Relaxed crystal structures

Pt2InSbS2 (P21), relaxed in r2SCAN:
{"group": "P2_1", "cell": {"a": 6.171, "b": 6.152, "c": 6.18, "beta": 91.63}, "sites": [["Pt", "2a", 0.0105, 0.995, 0.7391], ["Pt", "2a", 0.4931, 0.485, 0.7295], ["In", "2a", 0.3883, 0.3758, 0.1327], ["Sb", "2a", 0.1237, 0.8782, 0.1348], ["S", "2a", 0.6209, 0.6147, 0.3777], ["S", "2a", 0.8781, 0.1099, 0.3656]]}

InIrS3 (Pna21), relaxed in r2SCAN:
{"group": "Pna2_1", "cell": {"a": 6.448, "b": 6.325, "c": 8.983}, "sites": [["Ir", "4a", 0.0247, -0.0005, 0.1065], ["In", "4a", 0.4707, -0.0023, 0.8757], ["S", "4a", 0.3666, 0.163, 0.142], ["S", "4a", 0.0815, 0.1129, 0.8499], ["S", "4a", 0.2475, 0.7105, 0.0195]]}

InIr2PS3 (Ima2), relaxed in r2SCAN:
{"group": "Ima2", "cell": {"a": 7.224, "b": 10.254, "c": 7.285}, "sites": [["In", "4b", 0.25, 0.8783, 0.25], ["Ir", "4b", 0.25, 0.2478, 0.0149], ["Ir", "4a", 0, 0, 0.7681], ["P", "4b", 0.25, 0.0214, 0.9678], ["S", "4b", 0.25, 0.0103, 0.5381], ["S", "8c", 0.5385, 0.7292, 0.265]]}

Lu3InS6 (Fdd2), relaxed in r2SCAN:
{"group": "Fdd2", "cell": {"a": 7.632, "b": 10.863, "c": 23.008}, "sites": [["In", "8a", 0, 0, 0.25], ["Lu", "8a", 0, 0, 0.081], ["Lu", "8a", 0, 0, 0.914], ["Lu", "8a", 0, 0, 0.7453], ["S", "16b", 0.2404, 0.0011, -0.002], ["S", "16b", 0.0117, 0.2551, 0.4186], ["S", "16b", -0.0059, 0.2554, 0.5785]]}

InIrS3 (R-3), no spin, relaxed in r2SCAN:
{"group": "R-3", "cell": {"a": 6.286, "c": 16.94}, "sites": [["Ir", "6c", 0, 0, 0.1572], ["In", "6c", 0, 0, 0.3691], ["S", "18f", 0.3106, 0.0332, 0.2446]]}

LuInIr2S6 (R3), relaxed in r2SCAN:
{"group": "R3", "cell": {"a": 6.339, "c": 16.936}, "sites": [["Ir", "3a", 0, 0, 0.158], ["Ir", "3a", 0, 0, 0.8385], ["In", "3a", 0, 0, 0.366], ["Lu", "3a", 0, 0, 0.6438], ["S", "9b", 0.3143, 0.0287, 0.2413], ["S", "9b", 0.6799, 0.9671, 0.7552]]}

BiInIr2S6 (R3), no spin, relaxed in r2SCAN:
{"group": "R3", "cell": {"a": 6.349, "c": 17.712}, "sites": [["Ir", "3a", 0, 0, 0.158], ["Ir", "3a", 0, 0, 0.8374], ["In", "3a", 0, 0, 0.374], ["Bi", "3a", 0, 0, 0.6286], ["S", "9b", 0.3156, 0.0529, 0.2389], ["S", "9b", 0.6812, 0.966, 0.7568]]}

InIrS3 (P21/c), relaxed in r2SCAN:
{"group": "P2_1/n", "cell": {"a": 6.296, "b": 6.478, "c": 9.123, "beta": 89.59}, "sites": [["Ir", "4e", 0.2492, 0.0334, 0.0998], ["In", "4e", 0.2584, 0.4858, 0.8761], ["S", "4e", 0.3644, 0.3854, 0.1675], ["S", "4e", 0.408, 0.111, 0.8696], ["S", "4e", 0.9565, 0.2264, 0.0048]]}

CdInIrS4 (Imma), relaxed in r2SCAN:
{"group": "Imma", "cell": {"a": 7.431, "b": 7.431, "c": 10.677}, "sites": [["Cd", "4e", 0, 0.25, 0.1281], ["Ir", "4b", 0, 0, 0.5], ["In", "4d", 0.25, 0.25, 0.75], ["S", "8h", 0, 0.9889, 0.2771], ["S", "8i", 0.2919, 0.25, 0.9944]]}

InIrS3 (Fddd), no spin, relaxed in r2SCAN:
{"group": "Fddd", "origin": 1, "cell": {"a": 6.916, "b": 10.703, "c": 21.818}, "sites": [["Ir", "16g", 0, 0, 0.4155], ["In", "16f", 0, 0.1647, 0], ["S", "16e", 0.2752, 0, 0], ["S", "32h", 1.0093, 0.2208, 0.4021]]}

InGaIr2S6 (Fdd2), relaxed in r2SCAN:
{"group": "Fdd2", "cell": {"a": 21.486, "b": 6.807, "c": 10.521}, "sites": [["Ir", "16b", 0.4157, -0.005, 0], ["In", "8a", 0, 0, 0.1648], ["Ga", "8a", 0, 0, 0.8375], ["S", "16b", 0.0009, 0.2667, 0.9915], ["S", "16b", 0.4085, -0.0007, 0.228], ["S", "16b", 0.4, 0.9795, 0.779]]}
